Relaxed surfaces of PdBi3 (P-3m1)

Miller indices refer to the conventional cell with roughly a = 4.7 Å, c = 12.0 Å. A slab's termination, or an adsorbate's site, needn't be the most stable one. Unless it was free, the lattice is the bulk crystal's, which may come from another functional.

A (0001) slab (6 Bi and 2 Pd atoms), relaxed in RPBE:
8
Lattice="4.881 0 0 -2.4405 4.2271 0 0 0 24.4562" pbc="T T F"
Bi 0 2.818 7.406
Bi 0 0 8.964
Pd 0 2.818 10.273
Bi 2.44 1.409 11.298
Bi 0 2.818 13.158
Pd 2.44 1.409 14.183
Bi 0 0 15.493
Bi 2.44 1.409 17.05

A (0001) slab with O added as an adsorbate (18 Bi, 1 O and 6 Pd atoms), relaxed in RPBE with the first 15 atoms held:
25
Lattice="0 8.4541 0 -7.3215 4.2271 0 0 0 24.4562" pbc="T T F"
Bi -4.881 2.818 6.156
Bi 0 2.818 6.156
Bi -2.44 7.045 6.156
Bi 0 0 7.714
Bi -2.44 4.227 7.714
Bi -4.881 8.454 7.714
Pd -4.881 2.818 9.023
Pd 0 2.818 9.023
Pd -2.44 7.045 9.023
Bi -2.44 1.409 10.048
Bi -4.881 5.636 10.048
Bi 0 5.636 10.048
Bi -4.881 2.818 11.908
Bi 0 2.818 11.908
Bi -2.44 7.045 11.908
Pd -4.881 5.533 13.015
Pd -7.23 9.915 13.015
Pd -2.532 9.915 13.015
Bi -0.123 0.071 14.096
Bi -2.317 4.298 14.096
Bi -4.881 8.312 14.098
Bi -2.91 1.681 15.839
Bi -4.881 5.094 15.839
Bi -6.852 10.135 15.839
O -4.881 2.818 16.128

A (0001) slab with O added as an adsorbate (18 Bi, 1 O and 6 Pd atoms), relaxed in RPBE with the first 15 atoms held:
25
Lattice="0 8.4541 0 -7.3215 4.2271 0 0 0 24.4562" pbc="T T F"
Bi -4.881 2.818 6.156
Bi 0 2.818 6.156
Bi -2.44 7.045 6.156
Bi 0 0 7.714
Bi -2.44 4.227 7.714
Bi -4.881 8.454 7.714
Pd -4.881 2.818 9.023
Pd 0 2.818 9.023
Pd -2.44 7.045 9.023
Bi -2.44 1.409 10.048
Bi -4.881 5.636 10.048
Bi 0 5.636 10.048
Bi -4.881 2.818 11.908
Bi 0 2.818 11.908
Bi -2.44 7.045 11.908
Pd -0.071 5.616 12.908
Pd -2.493 9.811 12.908
Pd -4.806 5.679 13.086
Bi -2.403 4.157 14.117
Bi -4.923 8.522 14.117
Bi -7.055 4.381 14.606
Bi -0.079 5.674 15.757
Bi -2.447 9.776 15.757
Bi -4.221 6.017 16.026
O -6.015 4.981 16.442

A (0001) slab (18 Bi and 6 Pd atoms), relaxed in RPBE with the first 15 atoms held:
24
Lattice="0 8.4541 0 -7.3215 4.2271 0 0 0 24.4562" pbc="T T F"
Bi -4.881 2.818 6.156
Bi 0 2.818 6.156
Bi -2.44 7.045 6.156
Bi 0 0 7.714
Bi -2.44 4.227 7.714
Bi -4.881 8.454 7.714
Pd -4.881 2.818 9.023
Pd 0 2.818 9.023
Pd -2.44 7.045 9.023
Bi -2.44 1.409 10.048
Bi -4.881 5.636 10.048
Bi 0 5.636 10.048
Bi -4.881 2.818 11.908
Bi 0 2.818 11.908
Bi -2.44 7.045 11.908
Pd -4.881 5.637 12.931
Pd -7.32 9.863 12.931
Pd -2.442 9.863 12.931
Bi 0 0 14.235
Bi -2.44 4.227 14.235
Bi -4.881 8.454 14.237
Bi -2.442 1.411 15.804
Bi -4.881 5.634 15.805
Bi -7.32 9.865 15.804

A (0001) slab with OH added as an adsorbate (18 Bi, 1 H, 1 O and 6 Pd atoms), relaxed in RPBE with the first 15 atoms held:
26
Lattice="0 8.4541 0 -7.3215 4.2271 0 0 0 24.4562" pbc="T T F"
Bi -4.881 2.818 6.156
Bi 0 2.818 6.156
Bi -2.44 7.045 6.156
Bi 0 0 7.714
Bi -2.44 4.227 7.714
Bi -4.881 8.454 7.714
Pd -4.881 2.818 9.023
Pd 0 2.818 9.023
Pd -2.44 7.045 9.023
Bi -2.44 1.409 10.048
Bi -4.881 5.636 10.048
Bi 0 5.636 10.048
Bi -4.881 2.818 11.908
Bi 0 2.818 11.908
Bi -2.44 7.045 11.908
Pd -2.405 1.429 12.921
Pd -4.931 5.632 12.979
Pd -0.028 5.595 12.979
Bi -4.768 8.519 14.069
Bi -7.308 4.232 14.192
Bi -2.43 4.236 14.192
Bi -2.431 1.414 15.771
Bi -5.023 5.812 15.851
Bi -7.24 9.652 15.851
O -6.596 7.464 16.684
H -0.089 2.767 16.953

A (0001) slab with OH added as an adsorbate (18 Bi, 1 H, 1 O and 6 Pd atoms), relaxed in RPBE with the first 15 atoms held:
26
Lattice="0 8.4541 0 -7.3215 4.2271 0 0 0 24.4562" pbc="T T F"
Bi -4.881 2.818 6.156
Bi 0 2.818 6.156
Bi -2.44 7.045 6.156
Bi 0 0 7.714
Bi -2.44 4.227 7.714
Bi -4.881 8.454 7.714
Pd -4.881 2.818 9.023
Pd 0 2.818 9.023
Pd -2.44 7.045 9.023
Bi -2.44 1.409 10.048
Bi -4.881 5.636 10.048
Bi 0 5.636 10.048
Bi -4.881 2.818 11.908
Bi 0 2.818 11.908
Bi -2.44 7.045 11.908
Pd -4.898 5.594 12.934
Pd -7.294 9.899 12.934
Pd -2.476 1.43 13.009
Bi -0.003 0.002 14.149
Bi -2.347 4.273 14.164
Bi -4.874 8.35 14.164
Bi -4.858 5.493 15.781
Bi -7.186 9.915 15.781
Bi -2.664 1.538 15.876
O -4.642 2.68 16.506
H -4.638 2.678 17.482
